Relaxed structures from a DFT study of the fcc Cu(111) / 12 F atoms per nm² / fcc Cu(111) junction

They can include metastable forms and reference structures, such as a clean host or a free molecule. Learned potentials proposed many of the starting structures, and made any amorphous part.

The stack (Cu118F8), relaxed in r2SCAN under constraints:
126
Lattice="8.7591 0 0 -4.3796 7.5856 0 0 0 34" pbc="T T F"
Cu 2.92 0 6.5
Cu 7.299 0 6.5
Cu 0.73 1.264 6.5
Cu 5.109 1.264 6.5
Cu -1.46 2.529 6.5
Cu 2.92 2.529 6.5
Cu 0.73 3.793 6.5
Cu 5.109 3.793 6.5
Cu -1.46 5.057 6.5
Cu 2.92 5.057 6.5
Cu -3.65 6.321 6.5
Cu 0.73 6.321 6.5
Cu 1.46 0 8.565
Cu 5.839 0 8.565
Cu -0.73 1.264 8.565
Cu 3.65 1.264 8.565
Cu 1.46 2.529 8.565
Cu 5.839 2.529 8.565
Cu -0.73 3.793 8.565
Cu 3.65 3.793 8.565
Cu -2.92 5.057 8.565
Cu 1.46 5.057 8.565
Cu -0.73 6.321 8.565
Cu 3.65 6.321 8.565
Cu 0.007 0 10.626
Cu 4.385 0.006 10.619
Cu 2.197 1.266 10.62
Cu 6.581 1.262 10.628
Cu 0.005 2.524 10.62
Cu 4.392 2.526 10.62
Cu -2.18 3.792 10.624
Cu 2.204 3.793 10.612
Cu 0.005 5.06 10.618
Cu 4.393 5.057 10.629
Cu -2.184 6.32 10.623
Cu 2.204 6.325 10.617
Cu 7.315 0 12.714
Cu 0.749 1.261 12.693
Cu 5.139 1.263 12.697
Cu -1.454 2.532 12.696
Cu 2.939 2.528 12.679
Cu 0.742 3.784 12.657
Cu 5.12 3.783 12.69
Cu -1.447 5.057 12.694
Cu 2.938 5.062 12.682
Cu -3.647 6.331 12.701
Cu 0.744 6.34 12.666
Cu -1.458 7.58 12.681
Cu 1.485 5.057 14.631
Cu 5.871 0.015 14.745
Cu -0.712 1.26 14.701
Cu 3.664 1.273 14.664
Cu 1.483 2.517 14.692
Cu -0.739 3.783 14.708
Cu 3.656 3.782 14.706
Cu -2.881 5.057 14.692
Cu -0.742 6.324 14.699
Cu -2.904 7.581 14.749
Cu 5.848 2.541 14.753
Cu 3.655 6.341 14.751
F 4.25 0.208 16.338
F 0.207 5.004 16.277
F 4.549 5.103 16.33
F -0.254 2.224 16.415
F 2.569 3.016 16.449
F 2.552 7.027 16.493
F 5.716 2.619 16.794
F -2.854 7.565 16.795
Cu 2.094 1.244 18.288
Cu -0.097 2.471 18.322
Cu 4.322 2.474 18.279
Cu 2.127 3.778 18.29
Cu 6.524 3.769 18.274
Cu -0.059 5.033 18.272
Cu 4.321 5.049 18.296
Cu -2.263 6.276 18.264
Cu 2.158 6.347 18.267
Cu -0.063 7.566 18.298
Cu 7.251 0.003 20.272
Cu 0.656 1.229 20.304
Cu 5.075 1.235 20.283
Cu 2.868 2.482 20.272
Cu 7.227 2.49 20.303
Cu 0.659 3.747 20.289
Cu 5.038 3.773 20.292
Cu -1.536 5.033 20.257
Cu 2.85 5.057 20.274
Cu 0.691 6.305 20.275
Cu 5.028 6.322 20.284
Cu -1.517 7.559 20.293
Cu 5.779 2.511 22.346
Cu 3.584 3.77 22.343
Cu 1.4 5.027 22.345
Cu -0.781 6.291 22.34
Cu 3.591 6.299 22.349
Cu -2.969 7.561 22.347
Cu 1.405 7.561 22.347
Cu 3.597 1.239 22.358
Cu 7.973 1.24 22.354
Cu 1.414 2.507 22.357
Cu -0.789 3.778 22.352
Cu 5.784 5.036 22.351
Cu 2.144 1.242 24.404
Cu 6.524 1.242 24.404
Cu -0.046 2.506 24.404
Cu 4.334 2.506 24.404
Cu 2.144 3.77 24.404
Cu 6.524 3.77 24.404
Cu -0.046 5.034 24.404
Cu 4.334 5.034 24.404
Cu -2.236 6.299 24.404
Cu 2.144 6.299 24.404
Cu -0.046 7.563 24.404
Cu 4.334 7.563 24.404
Cu 0.684 1.242 26.469
Cu 5.064 1.242 26.469
Cu 2.874 2.506 26.469
Cu 7.253 2.506 26.469
Cu 0.684 3.77 26.469
Cu 5.064 3.77 26.469
Cu -1.506 5.034 26.469
Cu 2.874 5.034 26.469
Cu 0.684 6.299 26.469
Cu 5.064 6.299 26.469
Cu -1.506 7.563 26.469
Cu 2.874 7.563 26.469

One of the parted halves (Cu60F4), relaxed in r2SCAN with the first 24 atoms held:
64
Lattice="8.7591 0 0 -4.3796 7.5856 0 0 0 34" pbc="T T F"
Cu 2.92 0 6.5
Cu 7.299 0 6.5
Cu 0.73 1.264 6.5
Cu 5.109 1.264 6.5
Cu -1.46 2.529 6.5
Cu 2.92 2.529 6.5
Cu 0.73 3.793 6.5
Cu 5.109 3.793 6.5
Cu -1.46 5.057 6.5
Cu 2.92 5.057 6.5
Cu -3.65 6.321 6.5
Cu 0.73 6.321 6.5
Cu 1.46 0 8.565
Cu 5.839 0 8.565
Cu -0.73 1.264 8.565
Cu 3.65 1.264 8.565
Cu 1.46 2.529 8.565
Cu 5.839 2.529 8.565
Cu -0.73 3.793 8.565
Cu 3.65 3.793 8.565
Cu -2.92 5.057 8.565
Cu 1.46 5.057 8.565
Cu -0.73 6.321 8.565
Cu 3.65 6.321 8.565
Cu 4.385 0.001 10.613
Cu 2.198 1.257 10.622
Cu 6.581 1.272 10.625
Cu 0.006 2.524 10.628
Cu 4.398 2.531 10.626
Cu -2.175 3.794 10.619
Cu 2.203 3.794 10.612
Cu 0.006 5.065 10.621
Cu 4.382 5.053 10.619
Cu -2.18 6.326 10.633
Cu 2.193 6.315 10.631
Cu -4.37 7.582 10.612
Cu 2.943 2.527 12.646
Cu 0.739 3.805 12.645
Cu 0.736 1.241 12.68
Cu 5.127 1.259 12.677
Cu -1.445 2.535 12.724
Cu 5.132 3.797 12.688
Cu 2.929 5.048 12.715
Cu -1.443 5.064 12.69
Cu -3.647 6.317 12.676
Cu 0.726 6.33 12.707
Cu -1.437 7.578 12.72
Cu 2.931 7.583 12.656
Cu 1.466 2.517 14.625
Cu 5.836 0.014 14.695
Cu 1.449 0.064 14.724
Cu -0.696 1.283 14.741
Cu 3.644 1.257 14.706
Cu 5.895 2.543 14.725
Cu -0.724 3.747 14.733
Cu 3.63 3.812 14.729
Cu 1.512 5.025 14.712
Cu 5.82 5.031 14.696
Cu 3.661 6.302 14.71
Cu -0.694 6.358 14.799
F 4.416 2.512 16.128
F 0.113 4.942 16.139
F -2.38 6.329 16.122
F 2.885 7.544 16.142

One of the parted halves (Cu60F4), relaxed in r2SCAN with the first 24 atoms held:
64
Lattice="8.7591 0 0 -4.3796 7.5856 0 0 0 34" pbc="T T F"
Cu -0.004 0.013 24.462
Cu 4.375 0.013 24.462
Cu 2.185 1.278 24.462
Cu 6.565 1.278 24.462
Cu -0.004 2.542 24.462
Cu 4.375 2.542 24.462
Cu -2.194 3.806 24.462
Cu 2.185 3.806 24.462
Cu -0.004 5.071 24.462
Cu 4.375 5.071 24.462
Cu -2.194 6.335 24.462
Cu 2.185 6.335 24.462
Cu 2.915 0.013 26.527
Cu 7.295 0.013 26.527
Cu 0.726 1.278 26.527
Cu 5.105 1.278 26.527
Cu -1.464 2.542 26.527
Cu 2.915 2.542 26.527
Cu 0.726 3.806 26.527
Cu 5.105 3.806 26.527
Cu -1.464 5.071 26.527
Cu 2.915 5.071 26.527
Cu -3.654 6.335 26.527
Cu 0.725 6.335 26.527
F 1.443 0.012 16.914
F 5.825 0.013 16.914
F 0.696 3.807 16.875
F 5.079 3.806 16.875
Cu 4.341 0.014 18.329
Cu 8.719 0.013 18.328
Cu 2.203 1.31 18.306
Cu 6.582 1.311 18.307
Cu -0.031 2.527 18.315
Cu 4.348 2.528 18.314
Cu 2.179 3.806 18.306
Cu 6.559 3.807 18.307
Cu -0.031 5.085 18.316
Cu 4.348 5.084 18.314
Cu -2.177 6.303 18.307
Cu 2.202 6.301 18.307
Cu 2.908 0.013 20.341
Cu 7.288 0.014 20.341
Cu 2.901 2.538 20.319
Cu 7.281 2.538 20.319
Cu -1.478 5.075 20.32
Cu 2.901 5.074 20.319
Cu 0.709 1.283 20.351
Cu 5.089 1.284 20.352
Cu 0.717 3.806 20.372
Cu 5.096 3.806 20.372
Cu 0.71 6.329 20.352
Cu 5.089 6.329 20.351
Cu 1.449 0.013 22.396
Cu 5.829 0.014 22.396
Cu 3.634 1.279 22.412
Cu 8.013 1.279 22.413
Cu 1.451 2.54 22.409
Cu 5.83 2.54 22.409
Cu -0.748 3.806 22.396
Cu 3.632 3.806 22.396
Cu -2.929 5.073 22.409
Cu 1.45 5.072 22.409
Cu -0.746 6.334 22.412
Cu 3.634 6.334 22.412

One of the parted halves (Cu60F5), relaxed in r2SCAN with the first 24 atoms held:
65
Lattice="8.7591 0 0 -4.3796 7.5856 0 0 0 34" pbc="T T F"
Cu 2.92 0 6.5
Cu 7.299 0 6.5
Cu 0.73 1.264 6.5
Cu 5.109 1.264 6.5
Cu -1.46 2.529 6.5
Cu 2.92 2.529 6.5
Cu 0.73 3.793 6.5
Cu 5.109 3.793 6.5
Cu -1.46 5.057 6.5
Cu 2.92 5.057 6.5
Cu -3.65 6.321 6.5
Cu 0.73 6.321 6.5
Cu 1.46 0 8.565
Cu 5.839 0 8.565
Cu -0.73 1.264 8.565
Cu 3.65 1.264 8.565
Cu 1.46 2.529 8.565
Cu 5.839 2.529 8.565
Cu -0.73 3.793 8.565
Cu 3.65 3.793 8.565
Cu -2.92 5.057 8.565
Cu 1.46 5.057 8.565
Cu -0.73 6.321 8.565
Cu 3.65 6.321 8.565
Cu 4.38 0 10.612
Cu 2.199 1.256 10.621
Cu 6.579 1.271 10.621
Cu 0.006 2.523 10.629
Cu 4.393 2.531 10.627
Cu -2.172 3.789 10.617
Cu 2.206 3.798 10.604
Cu 0.012 5.06 10.619
Cu 4.386 5.059 10.618
Cu -2.178 6.324 10.631
Cu 2.198 6.321 10.636
Cu -4.369 7.583 10.614
Cu 7.326 0.015 12.673
Cu 0.742 1.246 12.692
Cu 5.124 1.257 12.663
Cu -1.438 2.523 12.729
Cu 2.93 2.529 12.654
Cu 0.752 3.792 12.654
Cu 5.136 3.799 12.67
Cu -1.433 5.057 12.677
Cu 2.938 5.056 12.7
Cu -3.638 6.329 12.688
Cu 0.727 6.329 12.692
Cu -1.446 7.575 12.73
Cu 5.834 0.021 14.68
Cu 3.671 1.242 14.686
Cu 5.889 2.543 14.714
Cu 1.507 2.553 14.659
Cu -0.745 3.763 14.71
Cu 3.649 3.818 14.709
Cu 1.52 5.037 14.691
Cu 5.822 5.023 14.684
Cu 3.668 6.289 14.709
Cu 1.454 0.03 14.754
Cu 8.015 1.274 14.797
Cu -0.677 6.353 14.801
F 4.386 2.503 16.101
F 0.149 4.875 16.112
F -2.298 6.244 16.114
F 2.772 7.344 16.149
F 0.79 1.49 16.153

One of the parted halves (Cu60F3), relaxed in r2SCAN with the first 24 atoms held:
63
Lattice="8.7591 0 0 -4.3796 7.5856 0 0 0 34" pbc="T T F"
Cu -0.004 0.013 24.462
Cu 4.375 0.013 24.462
Cu 2.185 1.278 24.462
Cu 6.565 1.278 24.462
Cu -0.004 2.542 24.462
Cu 4.375 2.542 24.462
Cu -2.194 3.806 24.462
Cu 2.185 3.806 24.462
Cu -0.004 5.071 24.462
Cu 4.375 5.071 24.462
Cu -2.194 6.335 24.462
Cu 2.185 6.335 24.462
Cu 2.915 0.013 26.527
Cu 7.295 0.013 26.527
Cu 0.726 1.278 26.527
Cu 5.105 1.278 26.527
Cu -1.464 2.542 26.527
Cu 2.915 2.542 26.527
Cu 0.726 3.806 26.527
Cu 5.105 3.806 26.527
Cu -1.464 5.071 26.527
Cu 2.915 5.071 26.527
Cu -3.654 6.335 26.527
Cu 0.725 6.335 26.527
F 1.446 0.047 16.902
F 0.692 3.806 16.866
F 1.446 7.566 16.902
Cu 4.345 0.019 18.316
Cu 8.723 0.008 18.316
Cu 2.226 1.321 18.294
Cu 6.563 1.337 18.279
Cu -0.039 2.533 18.3
Cu 2.222 3.806 18.271
Cu 6.515 3.807 18.349
Cu -0.04 5.079 18.3
Cu -2.195 6.276 18.279
Cu 2.226 6.291 18.294
Cu 4.375 2.569 18.363
Cu 4.375 5.043 18.363
Cu 2.912 0.018 20.324
Cu 7.292 0.009 20.324
Cu 0.712 1.285 20.334
Cu 2.887 2.539 20.332
Cu 7.289 2.523 20.328
Cu -1.47 5.09 20.328
Cu 2.887 5.074 20.332
Cu 0.712 6.327 20.334
Cu 5.098 1.267 20.364
Cu 0.714 3.806 20.352
Cu 5.102 3.806 20.398
Cu -3.661 6.345 20.363
Cu 1.455 0.02 22.396
Cu 5.835 0.007 22.396
Cu 3.636 1.281 22.408
Cu 8.018 1.272 22.411
Cu 1.445 2.542 22.409
Cu 5.834 2.536 22.411
Cu -0.748 3.806 22.39
Cu 3.63 3.806 22.398
Cu -2.925 5.076 22.411
Cu 1.445 5.071 22.409
Cu -0.741 6.341 22.41
Cu 3.636 6.332 22.408

One of the parted halves (Cu60F3), relaxed in r2SCAN with the first 24 atoms held:
63
Lattice="8.7591 0 0 -4.3796 7.5856 0 0 0 34" pbc="T T F"
Cu 2.92 0 6.5
Cu 7.299 0 6.5
Cu 0.73 1.264 6.5
Cu 5.109 1.264 6.5
Cu -1.46 2.529 6.5
Cu 2.92 2.529 6.5
Cu 0.73 3.793 6.5
Cu 5.109 3.793 6.5
Cu -1.46 5.057 6.5
Cu 2.92 5.057 6.5
Cu -3.65 6.321 6.5
Cu 0.73 6.321 6.5
Cu 1.46 0 8.565
Cu 5.839 0 8.565
Cu -0.73 1.264 8.565
Cu 3.65 1.264 8.565
Cu 1.46 2.529 8.565
Cu 5.839 2.529 8.565
Cu -0.73 3.793 8.565
Cu 3.65 3.793 8.565
Cu -2.92 5.057 8.565
Cu 1.46 5.057 8.565
Cu -0.73 6.321 8.565
Cu 3.65 6.321 8.565
Cu 4.385 0.006 10.617
Cu 2.189 1.257 10.631
Cu 6.568 1.271 10.63
Cu 0.006 2.522 10.617
Cu 4.388 2.531 10.619
Cu -2.181 3.793 10.617
Cu 2.19 3.787 10.616
Cu 0.013 5.057 10.637
Cu 4.393 5.057 10.629
Cu -2.181 6.322 10.617
Cu 2.19 6.327 10.616
Cu -4.372 7.583 10.619
Cu 2.919 5.056 12.629
Cu 7.304 0.01 12.663
Cu 0.73 1.259 12.704
Cu 5.11 1.269 12.704
Cu -1.449 2.536 12.693
Cu 2.924 2.517 12.663
Cu 0.733 3.774 12.699
Cu 5.134 3.789 12.695
Cu -1.451 5.057 12.674
Cu -3.624 6.324 12.695
Cu 0.733 6.341 12.699
Cu -1.449 7.578 12.694
Cu -0.702 1.259 14.709
Cu 3.678 1.27 14.712
Cu 1.458 2.588 14.749
Cu 5.796 2.572 14.734
Cu -0.698 3.785 14.726
Cu 3.647 3.82 14.665
Cu 1.506 5.057 14.679
Cu -0.698 6.33 14.727
Cu 3.647 6.294 14.664
Cu -2.964 7.542 14.734
Cu 1.459 7.527 14.749
Cu 5.799 5.057 14.756
F 2.195 1.231 16.125
F 6.578 1.298 16.126
F -1.427 5.059 16.162

One of the parted halves (Cu60F5), relaxed in r2SCAN with the first 24 atoms held:
65
Lattice="8.7591 0 0 -4.3796 7.5856 0 0 0 34" pbc="T T F"
Cu -0.004 0.013 24.462
Cu 4.375 0.013 24.462
Cu 2.185 1.278 24.462
Cu 6.565 1.278 24.462
Cu -0.004 2.542 24.462
Cu 4.375 2.542 24.462
Cu -2.194 3.806 24.462
Cu 2.185 3.806 24.462
Cu -0.004 5.071 24.462
Cu 4.375 5.071 24.462
Cu -2.194 6.335 24.462
Cu 2.185 6.335 24.462
Cu 2.915 0.013 26.527
Cu 7.295 0.013 26.527
Cu 0.726 1.278 26.527
Cu 5.105 1.278 26.527
Cu -1.464 2.542 26.527
Cu 2.915 2.542 26.527
Cu 0.726 3.806 26.527
Cu 5.105 3.806 26.527
Cu -1.464 5.071 26.527
Cu 2.915 5.071 26.527
Cu -3.654 6.335 26.527
Cu 0.725 6.335 26.527
F 5.793 0.024 16.925
F 1.346 2.755 16.914
F 4.781 3.784 16.879
F -1.273 4.983 16.873
F -3.064 7.536 16.913
Cu 2.215 1.297 18.223
Cu 6.541 3.774 18.231
Cu 4.342 0.029 18.339
Cu 8.696 0.004 18.344
Cu 6.579 1.3 18.312
Cu -0.061 2.532 18.321
Cu 4.366 2.514 18.347
Cu 2.172 3.859 18.335
Cu 4.332 5.091 18.318
Cu -2.193 6.299 18.27
Cu 2.184 6.311 18.321
Cu 0.018 5.089 18.365
Cu 2.886 0.016 20.293
Cu 2.893 2.52 20.333
Cu 7.274 2.551 20.299
Cu -1.5 5.076 20.335
Cu 2.898 5.073 20.329
Cu 5.092 6.327 20.338
Cu 7.287 0.021 20.356
Cu 0.712 1.287 20.352
Cu 5.079 1.28 20.364
Cu 0.71 3.813 20.373
Cu 5.104 3.806 20.353
Cu 0.705 6.33 20.372
Cu 1.448 0.014 22.395
Cu 5.829 0.014 22.4
Cu 3.629 1.271 22.416
Cu 8.012 1.285 22.41
Cu 1.446 2.543 22.407
Cu 5.831 2.54 22.405
Cu -0.751 3.807 22.398
Cu 3.633 3.804 22.392
Cu 1.452 5.072 22.423
Cu 5.821 5.071 22.413
Cu -0.753 6.339 22.405
Cu 3.635 6.332 22.408

One of the parted halves (Cu60F4), relaxed in r2SCAN with the first 24 atoms held:
64
Lattice="8.7591 0 0 -4.3796 7.5856 0 0 0 34" pbc="T T F"
Cu 2.92 0 6.5
Cu 7.299 0 6.5
Cu 0.73 1.264 6.5
Cu 5.109 1.264 6.5
Cu -1.46 2.529 6.5
Cu 2.92 2.529 6.5
Cu 0.73 3.793 6.5
Cu 5.109 3.793 6.5
Cu -1.46 5.057 6.5
Cu 2.92 5.057 6.5
Cu -3.65 6.321 6.5
Cu 0.73 6.321 6.5
Cu 1.46 0 8.565
Cu 5.839 0 8.565
Cu -0.73 1.264 8.565
Cu 3.65 1.264 8.565
Cu 1.46 2.529 8.565
Cu 5.839 2.529 8.565
Cu -0.73 3.793 8.565
Cu 3.65 3.793 8.565
Cu -2.92 5.057 8.565
Cu 1.46 5.057 8.565
Cu -0.73 6.321 8.565
Cu 3.65 6.321 8.565
Cu 0.012 0.008 10.625
Cu 2.195 1.26 10.628
Cu 6.587 1.267 10.625
Cu 0.015 2.529 10.619
Cu 4.393 2.53 10.612
Cu -2.188 3.789 10.619
Cu 2.196 3.802 10.621
Cu 0.01 5.061 10.632
Cu 4.382 5.051 10.631
Cu -2.18 6.318 10.612
Cu 2.196 6.322 10.612
Cu 0.008 7.578 10.622
Cu 5.133 1.263 12.646
Cu 2.929 2.54 12.643
Cu 0.745 1.27 12.723
Cu -1.437 2.533 12.688
Cu 0.747 3.799 12.69
Cu 5.119 3.784 12.714
Cu -1.458 5.052 12.676
Cu 2.915 5.065 12.707
Cu -3.638 6.319 12.655
Cu 0.753 6.314 12.72
Cu -1.454 7.562 12.679
Cu 2.937 7.58 12.677
Cu 3.656 1.253 14.624
Cu 1.493 0.018 14.74
Cu -0.674 1.278 14.724
Cu 1.465 2.482 14.732
Cu 5.82 2.547 14.728
Cu -0.75 3.767 14.697
Cu 3.703 3.761 14.711
Cu 5.85 5.037 14.709
Cu 3.646 6.336 14.694
Cu -0.741 6.385 14.722
Cu 1.454 7.577 14.706
Cu 1.497 5.093 14.799
F 6.605 1.245 16.127
F 2.303 3.677 16.139
F -0.189 5.065 16.121
F 5.081 6.281 16.141

One of the parted halves (Cu60F4), relaxed in r2SCAN with the first 24 atoms held:
64
Lattice="8.7591 0 0 -4.3796 7.5856 0 0 0 34" pbc="T T F"
Cu -0.004 0.013 24.462
Cu 4.375 0.013 24.462
Cu 2.185 1.278 24.462
Cu 6.565 1.278 24.462
Cu -0.004 2.542 24.462
Cu 4.375 2.542 24.462
Cu -2.194 3.806 24.462
Cu 2.185 3.806 24.462
Cu -0.004 5.071 24.462
Cu 4.375 5.071 24.462
Cu -2.194 6.335 24.462
Cu 2.185 6.335 24.462
Cu 2.915 0.013 26.527
Cu 7.295 0.013 26.527
Cu 0.726 1.278 26.527
Cu 5.105 1.278 26.527
Cu -1.464 2.542 26.527
Cu 2.915 2.542 26.527
Cu 0.726 3.806 26.527
Cu 5.105 3.806 26.527
Cu -1.464 5.071 26.527
Cu 2.915 5.071 26.527
Cu -3.654 6.335 26.527
Cu 0.725 6.335 26.527
F 1.442 0.013 16.913
F 5.825 0.013 16.914
F 0.695 3.806 16.875
F 5.079 3.808 16.875
Cu 4.341 0.014 18.329
Cu 8.719 0.013 18.328
Cu 2.203 1.31 18.306
Cu 6.581 1.311 18.307
Cu -0.031 2.528 18.315
Cu 4.348 2.528 18.314
Cu 2.178 3.806 18.306
Cu 6.558 3.807 18.307
Cu -0.032 5.085 18.315
Cu 4.348 5.084 18.315
Cu -2.177 6.303 18.307
Cu 2.202 6.301 18.307
Cu 2.908 0.014 20.341
Cu 7.287 0.014 20.341
Cu 2.901 2.538 20.319
Cu 7.281 2.538 20.319
Cu -1.479 5.075 20.32
Cu 2.901 5.074 20.319
Cu 0.709 1.283 20.351
Cu 5.089 1.284 20.352
Cu 0.717 3.806 20.372
Cu 5.096 3.806 20.372
Cu 0.71 6.329 20.352
Cu 5.089 6.329 20.351
Cu 1.449 0.014 22.396
Cu 5.829 0.014 22.396
Cu 3.634 1.279 22.412
Cu 8.013 1.279 22.413
Cu 1.45 2.54 22.409
Cu 5.83 2.54 22.409
Cu -0.748 3.806 22.396
Cu 3.632 3.806 22.396
Cu -2.929 5.073 22.409
Cu 1.45 5.072 22.409
Cu -0.746 6.334 22.412
Cu 3.633 6.333 22.412

One of the parted halves (Cu60F3), relaxed in r2SCAN with the first 24 atoms held:
63
Lattice="8.7591 0 0 -4.3796 7.5856 0 0 0 34" pbc="T T F"
Cu 2.92 0 6.5
Cu 7.299 0 6.5
Cu 0.73 1.264 6.5
Cu 5.109 1.264 6.5
Cu -1.46 2.529 6.5
Cu 2.92 2.529 6.5
Cu 0.73 3.793 6.5
Cu 5.109 3.793 6.5
Cu -1.46 5.057 6.5
Cu 2.92 5.057 6.5
Cu -3.65 6.321 6.5
Cu 0.73 6.321 6.5
Cu 1.46 0 8.565
Cu 5.839 0 8.565
Cu -0.73 1.264 8.565
Cu 3.65 1.264 8.565
Cu 1.46 2.529 8.565
Cu 5.839 2.529 8.565
Cu -0.73 3.793 8.565
Cu 3.65 3.793 8.565
Cu -2.92 5.057 8.565
Cu 1.46 5.057 8.565
Cu -0.73 6.321 8.565
Cu 3.65 6.321 8.565
Cu 0.011 0.006 10.625
Cu 2.189 1.265 10.624
Cu 6.577 1.265 10.614
Cu 0.011 2.524 10.625
Cu 4.39 2.534 10.625
Cu -2.19 3.793 10.624
Cu 2.198 3.793 10.615
Cu 0.011 5.063 10.624
Cu 4.39 5.053 10.625
Cu -2.181 6.322 10.614
Cu 2.19 6.322 10.624
Cu 0.01 7.581 10.625
Cu 7.305 0.009 12.665
Cu 0.74 1.265 12.745
Cu 5.13 1.265 12.665
Cu -1.454 2.521 12.665
Cu 2.925 2.538 12.665
Cu 0.75 3.794 12.666
Cu 5.119 3.794 12.745
Cu 2.925 5.049 12.666
Cu -1.454 5.066 12.665
Cu -3.629 6.322 12.666
Cu 0.74 6.322 12.744
Cu -1.454 7.578 12.665
Cu 3.658 1.266 14.627
Cu -0.722 3.794 14.626
Cu 3.658 6.322 14.628
Cu 1.453 0.028 14.749
Cu -0.689 1.265 14.748
Cu 1.452 2.503 14.748
Cu 5.833 2.557 14.747
Cu 3.692 3.794 14.749
Cu 5.833 5.032 14.749
Cu 1.453 5.085 14.748
Cu -0.688 6.322 14.745
Cu 1.453 7.56 14.746
F 6.575 1.266 16.164
F 2.198 3.794 16.164
F -2.17 6.324 16.165

One of the parted halves (Cu60F5), relaxed in r2SCAN with the first 24 atoms held:
65
Lattice="8.7591 0 0 -4.3796 7.5856 0 0 0 34" pbc="T T F"
Cu -0.004 0.013 24.462
Cu 4.375 0.013 24.462
Cu 2.185 1.278 24.462
Cu 6.565 1.278 24.462
Cu -0.004 2.542 24.462
Cu 4.375 2.542 24.462
Cu -2.194 3.806 24.462
Cu 2.185 3.806 24.462
Cu -0.004 5.071 24.462
Cu 4.375 5.071 24.462
Cu -2.194 6.335 24.462
Cu 2.185 6.335 24.462
Cu 2.915 0.013 26.527
Cu 7.295 0.013 26.527
Cu 0.726 1.278 26.527
Cu 5.105 1.278 26.527
Cu -1.464 2.542 26.527
Cu 2.915 2.542 26.527
Cu 0.726 3.806 26.527
Cu 5.105 3.806 26.527
Cu -1.464 5.071 26.527
Cu 2.915 5.071 26.527
Cu -3.654 6.335 26.527
Cu 0.725 6.335 26.527
F 3.108 0.106 16.874
F 0.391 1.299 16.878
F 5.73 2.33 16.916
F 1.413 5.061 16.924
F 5.695 5.135 16.913
Cu 2.162 1.309 18.233
Cu -2.164 3.788 18.223
Cu 6.551 1.224 18.336
Cu -0.012 2.571 18.348
Cu 4.318 2.552 18.32
Cu 2.2 3.785 18.311
Cu -0.038 5.055 18.339
Cu 4.317 5.08 18.345
Cu -2.193 6.371 18.273
Cu 2.184 6.357 18.321
Cu 4.333 7.578 18.317
Cu 0.017 7.58 18.365
Cu 2.879 0.008 20.336
Cu 7.277 0.011 20.329
Cu 2.894 2.534 20.299
Cu 7.273 2.563 20.333
Cu -1.493 5.067 20.294
Cu 5.092 6.342 20.339
Cu 0.725 1.277 20.353
Cu 5.089 1.271 20.373
Cu 0.701 3.805 20.364
Cu 5.093 3.796 20.352
Cu 2.909 5.064 20.356
Cu 0.706 6.339 20.372
Cu 1.442 0.013 22.413
Cu 5.832 0.012 22.423
Cu 3.628 1.277 22.398
Cu 8.013 1.28 22.392
Cu 1.451 2.544 22.405
Cu 5.827 2.541 22.408
Cu -0.751 3.813 22.416
Cu 3.633 3.799 22.409
Cu 1.449 5.07 22.399
Cu 5.827 5.07 22.395
Cu -0.753 6.331 22.405
Cu 3.635 6.337 22.409

One of the parted halves (Cu60F5), relaxed in r2SCAN with the first 24 atoms held:
65
Lattice="8.7591 0 0 -4.3796 7.5856 0 0 0 34" pbc="T T F"
Cu 2.92 0 6.5
Cu 7.299 0 6.5
Cu 0.73 1.264 6.5
Cu 5.109 1.264 6.5
Cu -1.46 2.529 6.5
Cu 2.92 2.529 6.5
Cu 0.73 3.793 6.5
Cu 5.109 3.793 6.5
Cu -1.46 5.057 6.5
Cu 2.92 5.057 6.5
Cu -3.65 6.321 6.5
Cu 0.73 6.321 6.5
Cu 1.46 0 8.565
Cu 5.839 0 8.565
Cu -0.73 1.264 8.565
Cu 3.65 1.264 8.565
Cu 1.46 2.529 8.565
Cu 5.839 2.529 8.565
Cu -0.73 3.793 8.565
Cu 3.65 3.793 8.565
Cu -2.92 5.057 8.565
Cu 1.46 5.057 8.565
Cu -0.73 6.321 8.565
Cu 3.65 6.321 8.565
Cu 0.01 0.006 10.622
Cu 2.196 1.258 10.628
Cu 6.581 1.267 10.627
Cu 0.017 2.524 10.618
Cu 4.395 2.533 10.604
Cu -2.183 3.794 10.618
Cu 2.201 3.797 10.62
Cu 0.011 5.059 10.631
Cu 4.387 5.058 10.636
Cu -2.179 6.319 10.614
Cu 2.191 6.321 10.612
Cu 0.009 7.578 10.622
Cu 0.751 1.258 12.729
Cu 5.119 1.265 12.655
Cu -1.433 2.535 12.671
Cu 2.942 2.527 12.653
Cu 0.756 3.793 12.678
Cu 5.128 3.792 12.7
Cu -1.449 5.065 12.689
Cu 2.915 5.064 12.693
Cu -3.624 6.336 12.673
Cu 0.744 6.311 12.73
Cu -1.449 7.568 12.694
Cu 2.934 7.579 12.662
Cu -0.681 1.279 14.714
Cu 3.697 1.289 14.66
Cu 1.444 2.499 14.709
Cu 5.839 2.554 14.709
Cu -0.748 3.759 14.685
Cu 3.71 3.773 14.691
Cu 5.856 5.025 14.71
Cu 3.643 6.342 14.679
Cu 1.48 7.564 14.687
Cu 1.444 0.009 14.8
Cu 1.512 5.09 14.802
Cu -0.737 6.352 14.754
F 6.576 1.236 16.101
F 2.336 3.612 16.111
F -0.112 4.98 16.116
F 4.966 6.087 16.149
F 2.978 0.229 16.154
